Relaxed structures: Fd-3m Pd13Te3(100) on P4/mmm Sr2Nb5O9(001)

1 cell of Pd13Te3(100) on 5 of Sr2Nb5O9(001), with [01-1] along [120]; the film is strained by +2.7% and +2.7% in the plane and −4.7% along its normal. The learned potential PET-MAD placed the film on the substrate, for up to three pairs of terminations. DFT then relaxed up to 6 Å on each side of the interface, with the rest of the substrate held and the rest of the film rigid, and the same atoms of each slab alone.

The interface (25 Nb, 45 O, 52 Pd, 10 Sr and 12 Te atoms), relaxed in r2SCAN+rVV10:
144
Lattice="4.14 8.28 0 -8.28 4.14 0 0 0 36" pbc="T T F"
O -4.139 2.073 6.579
O 0.001 2.073 6.579
O -6.215 4.143 6.577
O -2.075 4.143 6.577
O 2.065 4.142 6.577
O -4.139 6.213 6.579
O 0.001 6.213 6.579
O -2.075 8.283 6.577
O 2.065 8.283 6.577
O -4.139 10.353 6.579
Nb -2.065 2.077 6.698
Nb -6.205 6.217 6.698
Nb -2.065 6.217 6.698
Nb 2.075 6.217 6.698
Nb -2.065 10.357 6.698
Nb -4.139 2.069 8.636
Nb 0.001 2.069 8.636
Nb -6.207 4.134 8.637
Nb -2.068 4.134 8.637
Nb -4.139 6.209 8.636
Nb 0.001 6.209 8.636
Nb -6.207 8.274 8.637
Nb -2.067 8.274 8.637
Nb 2.073 8.274 8.637
Nb -4.139 10.349 8.636
O -8.279 4.139 8.761
O -4.139 4.139 8.761
O 0.001 4.139 8.761
O -4.139 8.279 8.761
O 0.001 8.279 8.761
Nb -2.068 2.071 10.677
Nb -6.208 6.21 10.677
Nb -2.068 6.21 10.677
Nb 2.072 6.21 10.677
Nb -2.068 10.351 10.677
O -4.14 2.07 10.827
O 0 2.07 10.827
O -6.21 4.14 10.827
O -2.07 4.14 10.827
O 2.07 4.14 10.827
O -4.14 6.21 10.827
O 0 6.21 10.827
O -2.07 8.28 10.827
O 2.07 8.28 10.827
O -4.14 10.35 10.827
O -2.114 2.188 12.733
Sr -8.256 4.15 12.71
Sr -4.13 4.15 12.678
Sr 0.042 4.131 12.665
O 2.142 6.069 12.708
Sr -4.12 8.265 12.656
Sr 0.025 8.293 12.7
O -2.108 10.308 12.718
O -2.202 6.164 12.754
O -6.123 6.29 12.787
O 0.017 6.152 14.403
O 2.108 8.281 14.426
O -6.171 4.121 14.524
O 0.006 2.099 14.592
O -2.047 8.285 14.623
O -4.146 2.084 14.665
Nb -2.019 2.09 14.704
Nb -2.019 6.174 14.714
Nb 2.118 6.199 14.67
O -4.147 10.367 14.69
Nb -2.061 10.375 14.67
O -2.033 4.137 14.82
Nb -6.199 6.211 14.789
O -4.102 6.188 14.907
O -6.171 8.271 14.88
O 1.774 6.495 16.485
Sr 0.118 8.323 16.496
O -2.095 1.78 16.566
Sr 0.092 4.442 16.642
O -6.411 5.838 16.622
O -1.663 6.384 16.577
O -2.149 10.403 16.576
Sr -4.371 4.05 16.686
Sr -3.694 8.134 16.661
Sr 3.983 8.25 16.711
Pd -1.615 9.824 18.595
Pd -2.619 2.221 18.801
Pd -6.714 5.311 18.806
Pd -4.097 6.039 19.03
Pd -1.322 6.941 18.976
Te -5.328 9.416 19.147
Pd -0.08 3.329 19.245
Pd 2.028 7.793 19.215
Pd -3.67 11.239 19.998
Pd -4.886 3.638 20.117
Te -2.18 4.617 20.05
Pd -3.299 8.271 20.256
Te -0.059 8.903 20.337
Pd 0.759 5.663 20.356
Pd -6.011 7.283 20.577
Pd -0.735 1.28 20.767
Te -6.646 4.855 21.517
Pd -2.95 2.637 21.711
Pd -3.91 5.862 21.869
Pd -1.188 6.936 21.859
Pd -1.946 9.962 21.864
Pd -0.142 3.757 22.023
Pd 1.85 7.744 21.995
Pd -5.106 9.317 22.1
Pd -3.913 11.509 23.079
Pd -6.3 6.731 23.293
Pd -5.129 3.772 23.405
Te 0.933 5.791 23.432
Te -3.171 7.955 23.372
Pd -1.081 1.64 23.499
Pd -2.169 4.64 23.525
Pd 0.053 9.112 23.523
Pd -1.058 6.877 24.747
Te -3.128 2.736 24.911
Pd 0.122 3.817 24.911
Pd -4.21 5.986 24.912
Pd 2.093 7.767 24.912
Pd -5.198 8.946 24.91
Pd -2.237 9.936 24.909
Pd -7.272 4.806 25.055
Pd -1.19 1.77 26.285
Pd -5.068 3.71 26.282
Pd -2.08 4.831 26.409
Te -6.251 6.84 26.436
Pd -0.04 8.916 26.403
Te -4.139 11.049 26.443
Pd 0.727 5.985 26.58
Pd -2.842 7.777 26.577
Pd -5.203 8.944 27.641
Pd 0.014 3.622 27.937
Pd -4.302 5.789 27.931
Pd 2.194 7.973 27.932
Pd -2.113 10.139 27.947
Pd -3.144 2.723 27.972
Pd -7.268 4.812 28.072
Te -1.073 6.852 28.267
Pd -2.097 4.802 29.299
Pd 1.144 5.782 29.313
Pd -3.257 7.983 29.309
Pd -0.025 8.891 29.286
Te -1.158 1.755 29.395
Te -5.103 3.749 29.401
Pd -6.062 7.217 29.46
Pd -4.33 10.675 29.452

The strained slab of Fd-3m Pd13Te3(100) alone (52 Pd and 12 Te atoms), relaxed in r2SCAN+rVV10:
64
Lattice="4.14 8.28 0 -8.28 4.14 0 0 0 24" pbc="T T F"
Te -5.165 8.984 6.732
Pd -3.15 2.659 6.818
Pd -0.157 3.589 6.903
Pd -7.24 4.918 6.867
Pd -4.22 5.633 6.897
Pd 1.945 8.022 6.886
Pd -1.942 9.942 6.878
Pd -1.049 6.885 6.956
Te -2.125 4.744 8.056
Pd 1.144 5.706 8.099
Pd -3.305 7.926 8.116
Pd -4.188 10.956 8.142
Pd -6.147 7.04 8.23
Te -0.02 8.949 8.22
Pd -1.025 1.591 8.435
Pd -5.32 3.735 8.402
Pd -3.142 2.741 9.668
Te -7.258 4.822 9.653
Pd -0.105 3.878 9.759
Pd -4.03 5.827 9.76
Pd -1.091 6.802 9.755
Pd 1.903 7.791 9.771
Pd -2.103 9.803 9.767
Pd -5.176 8.991 9.938
Pd -6.319 6.704 11.101
Pd -4.072 11.207 11.108
Pd -1.065 1.658 11.286
Pd -5.245 3.75 11.279
Te 0.976 5.803 11.279
Te -3.137 7.859 11.273
Pd -2.185 4.612 11.383
Pd 0.037 9.084 11.381
Pd -1.074 6.848 12.604
Te -3.145 2.707 12.769
Pd 0.106 3.789 12.769
Pd -4.226 5.958 12.77
Pd 2.077 7.739 12.77
Pd -5.215 8.918 12.768
Pd -2.253 9.908 12.767
Pd -7.288 4.778 12.913
Pd -1.206 1.741 14.143
Pd -5.084 3.682 14.14
Pd -2.096 4.803 14.267
Te -6.267 6.812 14.294
Pd -0.056 8.887 14.261
Te -4.155 11.02 14.301
Pd 0.71 5.957 14.438
Pd -2.858 7.749 14.435
Pd -5.22 8.916 15.499
Pd -3.161 2.695 15.83
Pd -0.002 3.594 15.795
Pd -4.319 5.76 15.789
Pd 2.177 7.945 15.79
Pd -2.129 10.111 15.805
Pd -7.285 4.784 15.93
Te -1.089 6.824 16.125
Pd -0.042 8.863 17.144
Pd -2.113 4.774 17.157
Pd 1.128 5.754 17.171
Pd -3.273 7.955 17.167
Te -1.175 1.727 17.253
Te -5.12 3.721 17.259
Pd -6.079 7.189 17.319
Pd -4.346 10.646 17.31

The interface (25 Nb, 45 O, 52 Pd, 10 Sr and 12 Te atoms), relaxed in r2SCAN+rVV10:
144
Lattice="4.14 8.28 0 -8.28 4.14 0 0 0 38.4" pbc="T T F"
O -4.139 2.073 7.4
O 0.001 2.073 7.4
O -6.215 4.143 7.398
O -2.075 4.143 7.398
O 2.065 4.142 7.398
O -4.139 6.213 7.4
O 0.001 6.213 7.4
O -2.075 8.283 7.398
O 2.065 8.283 7.398
O -4.139 10.353 7.4
Nb -2.065 2.077 7.519
Nb -6.205 6.217 7.519
Nb -2.065 6.217 7.519
Nb 2.075 6.217 7.519
Nb -2.065 10.357 7.519
Nb -4.139 2.069 9.458
Nb 0.001 2.069 9.458
Nb -6.207 4.134 9.459
Nb -2.068 4.134 9.459
Nb -4.139 6.209 9.458
Nb 0.001 6.209 9.458
Nb -6.207 8.274 9.459
Nb -2.067 8.274 9.459
Nb 2.073 8.274 9.459
Nb -4.139 10.349 9.458
O -8.279 4.139 9.582
O -4.139 4.139 9.582
O 0.001 4.139 9.582
O -4.139 8.279 9.582
O 0.001 8.279 9.582
Nb -2.068 2.071 11.498
Nb -6.208 6.21 11.498
Nb -2.068 6.21 11.498
Nb 2.072 6.21 11.498
Nb -2.068 10.351 11.498
O -4.14 2.07 11.648
O 0 2.07 11.648
O -6.21 4.14 11.648
O -2.07 4.14 11.648
O 2.07 4.14 11.648
O -4.14 6.21 11.648
O 0 6.21 11.648
O -2.07 8.28 11.648
O 2.07 8.28 11.648
O -4.14 10.35 11.648
Sr -4.116 4.117 13.459
Sr 0.009 4.099 13.496
Sr -0.001 8.233 13.531
Sr -4.142 8.253 13.464
O -1.974 10.31 13.519
O -2.156 2.262 13.567
O -2.068 6.148 13.6
O 1.986 6.064 13.556
O -6.157 6.361 13.568
Sr -4.114 12.383 13.579
O 2.057 8.288 15.148
O -6.14 4.13 15.241
O -0.008 2.083 15.319
O -4.133 10.233 15.265
O -2.01 8.282 15.441
Nb -2.063 1.959 15.525
Nb -6.23 6.184 15.538
Nb 2.116 6.163 15.542
Nb -2.047 10.327 15.466
Nb -2.001 6.132 15.579
O 0.025 6.147 15.565
O -4.144 6.185 15.58
O 0.011 10.312 15.613
O -2.064 4.117 15.707
O -6.198 8.258 15.765
Sr -4.326 4.128 17.233
Sr -3.856 8.249 17.233
O 2.234 6.726 17.308
O -2.35 10.564 17.326
O -1.83 1.811 17.425
O -6.477 5.852 17.402
O -2.06 6.458 17.448
Sr -0.089 3.73 17.605
Sr 0.097 7.983 17.671
Sr -4.144 12.353 18.01
Pd -3.073 2.475 19.351
Pd -2.222 5.501 19.425
Pd -2.01 9.987 19.414
Pd -5.232 6.075 19.506
Te -5.69 8.72 19.733
Pd 0.391 5.767 20.443
Pd -3.277 7.867 20.447
Te -5.136 3.721 20.609
Pd -0.149 8.493 20.697
Pd -4.362 10.771 20.738
Pd -1.175 1.144 20.814
Pd 0.949 2.932 21.097
Te -1.425 3.889 21.224
Pd -7.167 4.485 21.986
Pd -3.463 2.472 22.13
Pd -4.449 5.769 22.138
Pd -1.531 6.622 22.122
Te 1.795 7.507 22.133
Pd -2.171 9.757 22.159
Pd -5.259 8.546 22.334
Pd 0.745 5.486 23.43
Pd -1.207 1.406 23.617
Pd -4.369 10.911 23.633
Pd -2.203 4.433 23.694
Pd -6.634 6.579 23.726
Te -3.252 7.649 23.69
Pd -0.078 8.623 23.683
Pd -5.365 3.545 23.822
Pd -4.276 5.744 25.011
Pd -2.356 9.554 25.009
Te -3.316 2.473 25.141
Te -7.456 4.543 25.141
Pd -1.247 6.614 25.142
Pd -5.387 8.684 25.141
Pd -0.135 3.674 25.272
Pd 1.783 7.482 25.273
Pd -1.353 1.491 26.47
Pd -5.407 3.53 26.638
Pd -2.45 4.526 26.64
Pd -6.366 6.441 26.649
Pd -0.285 8.829 26.64
Pd -4.172 10.806 26.648
Te 1.003 5.484 26.702
Pd -3.187 7.586 26.763
Pd -0.932 6.461 28.01
Pd -5.274 8.627 28.043
Pd -0.227 3.504 28.131
Pd 1.861 7.652 28.135
Pd -3.382 2.513 28.306
Pd -7.885 4.757 28.271
Te -4.36 5.607 28.282
Te -2.293 9.713 28.275
Pd -5.703 3.668 29.477
Pd -2.34 4.685 29.641
Pd -6.316 6.64 29.613
Pd -3.016 7.51 29.602
Pd -0.346 8.654 29.646
Pd -4.297 10.643 29.61
Pd 1.189 5.389 29.718
Te -1.526 1.56 29.771
Pd -0.225 3.446 30.938
Pd 1.906 7.668 30.95
Pd -7.786 4.704 31.014
Te -0.794 6.393 31.027

The strained slab of Fd-3m Pd13Te3(100) alone (52 Pd and 12 Te atoms), relaxed in r2SCAN+rVV10:
64
Lattice="4.14 8.28 0 -8.28 4.14 0 0 0 25.6" pbc="T T F"
Pd -3.678 2.641 6.941
Te -4.963 8.465 6.923
Pd -4.389 5.516 7
Pd -2.256 9.748 6.991
Te -5.664 3.624 8.173
Pd -2.991 7.468 8.235
Pd 1.109 5.435 8.297
Pd -6.457 6.744 8.32
Pd -4.472 10.691 8.316
Pd -2.215 4.598 8.361
Pd -0.212 8.572 8.36
Pd -1.575 1.598 8.462
Te -0.227 3.549 9.616
Pd -7.512 4.567 9.621
Te 1.826 7.626 9.618
Pd -3.745 2.675 9.698
Pd -4.396 5.556 9.835
Pd -2.289 9.741 9.831
Pd -1.161 6.561 9.908
Pd -5.075 8.522 9.943
Pd 0.939 5.513 11.151
Pd -1.276 1.453 11.274
Pd -2.225 4.382 11.294
Pd -6.614 6.599 11.293
Te -3.138 7.547 11.258
Pd -0.045 8.711 11.294
Pd -4.451 10.899 11.292
Pd -5.52 3.563 11.473
Pd -4.302 5.748 12.671
Pd -2.383 9.557 12.67
Te -3.343 2.476 12.802
Te -7.483 4.547 12.802
Pd -1.273 6.618 12.803
Pd -5.414 8.688 12.801
Pd -0.162 3.678 12.932
Pd 1.756 7.486 12.934
Pd -1.379 1.494 14.131
Pd -5.434 3.534 14.299
Pd -2.477 4.529 14.3
Pd -6.393 6.445 14.31
Pd -0.312 8.833 14.301
Pd -4.199 10.81 14.308
Te 0.977 5.487 14.363
Pd -3.214 7.59 14.424
Pd -0.958 6.465 15.671
Pd -5.301 8.631 15.703
Pd -0.254 3.508 15.792
Pd 1.834 7.655 15.796
Pd -7.911 4.761 15.932
Te -4.387 5.611 15.943
Te -2.32 9.716 15.936
Pd -3.409 2.517 15.967
Pd -5.73 3.672 17.137
Pd -2.366 4.689 17.302
Pd -6.342 6.643 17.273
Pd -3.043 7.514 17.263
Pd -0.372 8.658 17.307
Pd -4.324 10.647 17.271
Te -1.552 1.564 17.431
Pd 1.162 5.393 17.378
Pd -0.252 3.45 18.598
Pd 1.879 7.672 18.61
Pd -7.812 4.708 18.674
Te -0.821 6.397 18.688

The interface (25 Nb, 45 O, 52 Pd, 10 Sr and 12 Te atoms), relaxed in r2SCAN+rVV10:
144
Lattice="4.14 8.28 0 -8.28 4.14 0 0 0 38.4" pbc="T T F"
O -4.139 2.073 7.268
O 0.001 2.073 7.268
O -6.215 4.143 7.266
O -2.075 4.143 7.266
O 2.065 4.142 7.266
O -4.139 6.213 7.268
O 0.001 6.213 7.268
O -2.075 8.283 7.266
O 2.065 8.283 7.266
O -4.139 10.353 7.268
Nb -2.065 2.077 7.387
Nb -6.205 6.217 7.387
Nb -2.065 6.217 7.387
Nb 2.075 6.217 7.387
Nb -2.065 10.357 7.387
Nb -4.139 2.069 9.326
Nb 0.001 2.069 9.326
Nb -6.207 4.134 9.327
Nb -2.068 4.134 9.327
Nb -4.139 6.209 9.326
Nb 0.001 6.209 9.326
Nb -6.207 8.274 9.327
Nb -2.067 8.274 9.327
Nb 2.073 8.274 9.327
Nb -4.139 10.349 9.326
O -8.279 4.139 9.45
O -4.139 4.139 9.45
O 0.001 4.139 9.45
O -4.139 8.279 9.45
O 0.001 8.279 9.45
Nb -2.068 2.071 11.366
Nb -6.208 6.21 11.366
Nb -2.068 6.21 11.366
Nb 2.072 6.21 11.366
Nb -2.068 10.351 11.366
O -4.14 2.07 11.516
O 0 2.07 11.516
O -6.21 4.14 11.516
O -2.07 4.14 11.516
O 2.07 4.14 11.516
O -4.14 6.21 11.516
O 0 6.21 11.516
O -2.07 8.28 11.516
O 2.07 8.28 11.516
O -4.14 10.35 11.516
Sr -4.161 8.287 13.345
O -2.238 2.139 13.418
Sr -4.171 4.17 13.352
Sr -0.077 4.226 13.422
O 2.061 6.121 13.387
O -5.979 6.288 13.424
Sr -0.039 8.308 13.364
Sr 4.111 8.276 13.435
O -1.959 10.219 13.424
O -2.142 6.222 13.479
O -0.002 2.141 14.941
O -6.163 4.129 15.086
O 1.985 8.302 15.136
O -4.167 10.303 15.129
O 0.016 6.279 15.221
Nb 2.02 6.273 15.338
Nb -2.104 2.076 15.408
O -2.189 4.135 15.39
Nb -6.363 6.283 15.377
Nb -2.112 10.399 15.407
O 2.015 4.16 15.475
Nb -2.154 6.193 15.495
O -2.111 8.29 15.534
O -4.159 6.277 15.637
O -0.027 10.33 15.627
O -1.519 1.923 17.163
O -6.558 5.828 17.17
O 2.199 6.498 17.224
Sr -0.047 8.043 17.24
Sr -4.245 8.593 17.197
O -2.459 10.649 17.228
Sr -4.559 4.251 17.292
O -1.665 6.089 17.287
Sr -0.375 4.02 17.94
Sr -8.259 4.17 17.994
Pd 1.846 6.583 19.372
Te -3.704 1.966 19.607
Pd -5.877 8.022 19.584
Pd -4.29 5.65 19.932
Te -2.9 7.791 20.157
Pd -5.75 3.241 20.498
Pd -1.508 0.791 20.711
Pd -2.308 3.836 20.675
Pd -6.89 5.777 20.686
Pd -0.23 7.901 20.664
Pd -4.119 10.098 20.655
Pd 0.276 4.937 20.932
Pd -1.905 6.137 21.988
Te 1.908 6.829 22.009
Pd -4.971 7.638 22.013
Te -0.364 2.735 22.201
Pd -3.697 1.889 22.347
Pd -7.58 3.812 22.411
Pd -4.51 4.808 22.392
Pd -2.239 9.048 22.362
Pd 2.66 9.001 23.616
Pd -2.215 3.911 23.719
Pd 0.747 4.891 23.724
Pd -6.597 6.122 23.734
Pd -0.188 7.726 23.701
Pd -4.639 9.892 23.711
Te -5.59 2.858 23.794
Pd -3.425 6.939 24.007
Pd -4.56 4.705 25.145
Pd -2.316 9.164 25.147
Pd -3.436 1.759 25.277
Pd -7.577 3.829 25.279
Te -1.368 5.899 25.277
Te -5.508 7.969 25.277
Pd -0.42 2.633 25.409
Pd 1.824 7.094 25.408
Pd 0.718 4.861 26.53
Te -1.28 0.672 26.777
Pd -2.473 4.052 26.797
Pd -3.39 6.93 26.756
Pd -0.502 7.902 26.803
Pd -5.447 2.869 26.923
Pd -6.356 6.017 26.87
Pd -4.561 9.739 26.958
Pd -3.212 1.73 28.141
Pd -0.431 2.745 28.17
Pd 1.679 7.081 28.246
Pd -3.599 12.01 28.237
Te -2.35 9.091 28.28
Te -4.419 5.008 28.452
Pd -0.856 5.614 28.505
Pd 1.784 4.24 28.859
Pd -4.112 7.425 29.449
Pd -2.539 3.807 29.722
Pd -5.286 2.905 29.753
Pd -6.576 5.776 29.754
Pd -0.284 8.296 29.784
Pd -1.254 0.89 30.013
Pd -4.949 10.21 30.103
Te 0.691 5.977 30.599
Pd -0.106 3.462 30.722
Pd -2.037 6.379 30.764
Pd -2.6 9.2 30.92
Te -3.358 11.985 31.143

The strained slab of Fd-3m Pd13Te3(100) alone (52 Pd and 12 Te atoms), relaxed in r2SCAN+rVV10:
64
Lattice="4.14 8.28 0 -8.28 4.14 0 0 0 25.6" pbc="T T F"
Te 0.779 9.928 6.954
Pd 1.505 7.116 7.165
Pd 2.095 4.296 7.302
Pd -4.261 5.539 7.354
Te -3.501 8.022 7.448
Pd -0.85 8.171 7.934
Pd -5.383 2.961 8.09
Pd -1.134 0.838 8.281
Pd -2.476 3.721 8.342
Pd -4.429 10.357 8.282
Pd -6.687 5.894 8.377
Pd 0.004 5.331 8.606
Pd -2.357 6.344 9.205
Te -0.305 2.922 9.62
Pd -5.008 7.753 9.591
Te 1.797 7.029 9.764
Pd -2.455 9.179 9.827
Pd 0.542 9.926 9.826
Pd -7.368 3.79 9.944
Pd -4.573 4.83 9.91
Pd -1.314 0.779 11.139
Pd -0.42 7.66 11.095
Pd -2.226 3.933 11.221
Te -5.404 2.758 11.306
Pd 0.762 4.876 11.263
Pd -6.6 6.134 11.281
Pd -4.646 9.978 11.295
Pd -3.422 6.937 11.532
Pd -4.559 4.71 12.668
Pd -2.314 9.169 12.669
Pd -3.435 1.764 12.799
Pd -7.576 3.834 12.801
Te -1.367 5.904 12.8
Te -5.507 7.974 12.8
Pd -0.419 2.638 12.932
Pd 1.825 7.099 12.93
Pd 0.719 4.866 14.052
Te -1.279 0.677 14.299
Pd -2.471 4.057 14.319
Pd -3.389 6.934 14.278
Pd -0.5 7.907 14.326
Pd -5.446 2.874 14.445
Pd -6.355 6.022 14.392
Pd -4.56 9.744 14.48
Pd -3.211 1.735 15.664
Pd -0.429 2.75 15.692
Pd 1.68 7.086 15.769
Te -2.349 9.096 15.802
Pd -3.598 12.015 15.76
Te -4.418 5.013 15.975
Pd -0.855 5.619 16.027
Pd 1.785 4.245 16.382
Pd -4.111 7.43 16.971
Pd -2.538 3.812 17.245
Pd -5.285 2.909 17.275
Pd -6.575 5.781 17.277
Pd -0.283 8.301 17.306
Pd -1.253 0.895 17.535
Pd -4.947 10.214 17.626
Te 0.693 5.982 18.121
Pd -0.105 3.467 18.244
Pd -2.036 6.384 18.286
Pd -2.599 9.205 18.443
Te -3.357 11.99 18.665
